Relaxed crystal structures

Ba2Au2Bi (Immm), relaxed in r2SCAN+rVV10:
{"group": "Immm", "cell": {"a": 5.019, "b": 6.803, "c": 9.048}, "sites": [["Ba", "4i", 0, 0, 0.2923], ["Au", "4g", 0, 0.2948, 0], ["Bi", "2b", 0, 0.5, 0.5]]}

BaSc3Bi (I4/mmm), relaxed in r2SCAN+rVV10:
{"group": "I4/mmm", "cell": {"a": 4.76, "c": 27.212}, "sites": [["Sc", "2a", 0, 0, 0], ["Sc", "2b", 0, 0, 0.5], ["Sc", "8g", 0, 0.5, 0.0805], ["Bi", "4e", 0, 0, 0.1592], ["Ba", "4e", 0.5, 0.5, 0.197]]}
